Relaxed structures: P-31m SrSb2O6(10-12) on Pnna GeAsSe(001)

1 cell of SrSb2O6(10-12) on 1 of GeAsSe(001), with [1-210] along [100]; the film is strained by −3.7% and −3.9% in the plane and +4.7% along its normal. The learned potential PET-MAD placed the film on the substrate, for up to three pairs of terminations. DFT then relaxed up to 6 Å on each side of the interface, with the rest of the substrate held and the rest of the film rigid, and the same atoms of each slab alone.

The interface (16 As, 16 Ge, 48 O, 16 Sb, 16 Se and 8 Sr atoms), relaxed in r2SCAN+rVV10:
120
Lattice="5.0911 0 0 0 10.1889 0 0 0 56" pbc="T T F"
Se 4.739 1.583 6.887
Se 2.9 8.609 6.885
As 2.148 4.232 7.163
As 0.402 5.965 7.162
Ge 3.823 0 8.37
Ge 1.03 2.556 8.562
Ge 1.521 7.64 8.563
Ge 3.821 5.096 8.766
As 2.145 0.879 9.962
As 0.406 9.315 9.967
Se 4.718 3.491 10.241
Se 2.925 6.698 10.241
Se 2.181 3.502 12.864
Se 0.365 6.687 12.864
As 4.691 0.873 13.099
As 2.945 9.316 13.099
Ge 1.273 5.094 14.35
Ge 3.595 2.547 14.526
Ge 4.041 7.642 14.526
Ge 1.273 0 14.701
As 4.691 4.222 15.952
As 2.945 5.967 15.952
Se 2.181 1.592 16.187
Se 0.365 8.597 16.187
Se 4.726 1.592 18.786
Se 2.91 8.597 18.786
As 2.146 4.222 19.021
As 0.4 5.967 19.021
Ge 3.818 0 20.272
Ge 1.05 2.547 20.447
Ge 1.496 7.642 20.447
Ge 3.818 5.094 20.623
As 2.146 0.873 21.874
As 0.4 9.316 21.874
Se 4.726 3.502 22.109
Se 2.91 6.687 22.109
Se 0.309 6.606 24.712
Se 2.177 3.424 24.791
As 2.975 9.287 24.945
As 4.687 0.863 24.953
Ge 1.281 5.075 26.216
Ge 4.044 7.613 26.397
Ge 3.611 2.485 26.456
Ge 1.265 10.126 26.5
As 4.668 4.236 27.812
As 2.913 5.973 27.835
Se 2.083 1.536 28.039
Se 0.486 8.496 27.991
O 4.755 1.495 29.729
O 3.101 8.528 29.901
Sb 3.639 0.157 30.372
O 0.336 6.734 30.703
Sr 3.806 3.419 31.103
O 2.908 5.807 31.314
O 2.395 1.101 31.385
Sb 3.867 7.558 31.526
O 4.614 9.4 31.79
O 0.7 4.343 32.309
Sb 1.294 6.245 32.374
O 2.266 7.953 32.596
O 4.778 6.997 33.23
O 2.984 3.066 33.322
Sr 1.331 10.062 33.341
O 0.386 2.062 33.857
Sb 1.344 3.774 34.114
O 1.954 5.636 34.179
O 3.253 0.593 34.78
Sb 3.889 2.452 34.954
O 4.854 4.154 35.207
Sr 3.887 6.272 35.73
O 0.408 9.352 35.681
O 2.272 3.183 35.785
O 2.936 8.403 36.289
Sb 3.895 10.109 36.527
O 4.532 1.781 36.683
O 0.695 6.966 37.194
Sb 1.335 8.826 37.349
O 2.294 0.342 37.588
Sr 1.341 2.473 38.148
O 2.958 5.563 38.09
O 4.817 9.573 38.204
O 0.39 4.604 38.707
Sb 1.349 6.31 38.945
O 1.987 8.171 39.101
O 3.241 3.168 39.612
Sb 3.88 5.027 39.767
O 4.839 6.733 40.006
O 0.413 1.764 40.509
O 2.272 5.774 40.622
Sr 3.887 8.863 40.566
O 2.936 0.805 41.125
Sb 3.895 2.512 41.364
O 4.532 4.372 41.519
O 0.695 9.558 42.03
Sb 1.335 1.228 42.185
O 2.294 2.934 42.424
O 2.958 8.154 42.927
O 4.817 1.976 43.04
Sr 1.341 5.065 42.984
O 0.376 7.177 43.518
Sb 1.339 8.886 43.763
O 1.983 0.557 43.934
O 3.263 5.701 44.549
Sb 3.883 7.565 44.614
O 4.836 9.286 44.85
Sr 3.915 1.305 45.34
O 2.234 8.272 45.407
O 0.444 4.322 45.494
O 2.954 3.369 46.15
Sb 3.93 5.084 46.355
O 4.528 6.998 46.425
O 0.652 1.89 46.874
Sb 1.349 3.765 47.226
O 2.991 0.066 47.341
O 2.312 5.521 47.418
Sr 1.477 7.874 47.644
O 4.872 4.588 48.021
Sb 1.655 0.966 48.274
O 2.047 2.773 48.858
O 0.749 9.774 49.108

The strained slab of P-31m SrSb2O6(10-12) alone (48 O, 16 Sb and 8 Sr atoms), relaxed in r2SCAN+rVV10:
72
Lattice="5.0911 0 0 0 10.1889 0 0 0 33.6" pbc="T T F"
O 4.489 1.517 7.05
O 3.205 8.526 7.316
Sb 3.583 0.147 7.891
O 0.365 6.732 8.154
Sr 3.755 3.437 8.507
O 2.926 5.797 8.75
O 2.252 1.049 8.824
Sb 3.891 7.546 8.952
O 4.578 9.422 9.302
O 0.709 4.322 9.738
Sb 1.31 6.232 9.811
O 2.285 7.939 10.021
O 4.796 6.99 10.674
O 2.997 3.038 10.753
Sr 1.322 10.01 10.826
O 0.398 2.034 11.307
Sb 1.352 3.749 11.544
O 1.97 5.61 11.613
O 3.262 0.572 12.224
Sb 3.897 2.433 12.394
O 4.863 4.136 12.64
O 0.412 9.324 13.127
O 2.279 3.162 13.228
Sr 3.894 6.251 13.172
O 2.943 8.382 13.731
Sb 3.902 10.088 13.969
O 4.54 1.76 14.125
O 0.702 6.946 14.636
Sb 1.342 8.805 14.791
O 2.301 0.322 15.03
O 2.966 5.542 15.533
Sr 1.349 2.453 15.59
O 4.824 9.553 15.646
O 0.397 4.583 16.149
Sb 1.356 6.29 16.388
O 1.994 8.15 16.544
O 3.248 3.147 17.054
Sb 3.888 5.007 17.209
O 4.846 6.712 17.448
O 0.42 1.743 17.951
Sr 3.894 8.843 18.008
O 2.279 5.754 18.064
O 2.943 0.785 18.568
Sb 3.902 2.491 18.806
O 4.54 4.351 18.962
O 0.702 9.537 19.473
Sb 1.342 1.208 19.627
O 2.301 2.913 19.866
Sr 1.349 5.044 20.427
O 2.966 8.133 20.369
O 4.824 1.955 20.482
O 0.383 7.156 20.96
Sb 1.346 8.865 21.205
O 1.99 0.537 21.376
O 3.27 5.68 21.991
Sb 3.89 7.545 22.056
O 4.843 9.266 22.292
Sr 3.923 1.285 22.783
O 2.242 8.252 22.849
O 0.451 4.302 22.936
O 2.961 3.349 23.593
Sb 3.937 5.064 23.797
O 4.535 6.977 23.867
O 0.659 1.869 24.316
Sb 1.356 3.744 24.668
O 2.998 0.045 24.784
O 2.319 5.501 24.861
Sr 1.484 7.853 25.087
O 4.88 4.567 25.463
Sb 1.662 0.945 25.716
O 2.055 2.753 26.3
O 0.756 9.753 26.55
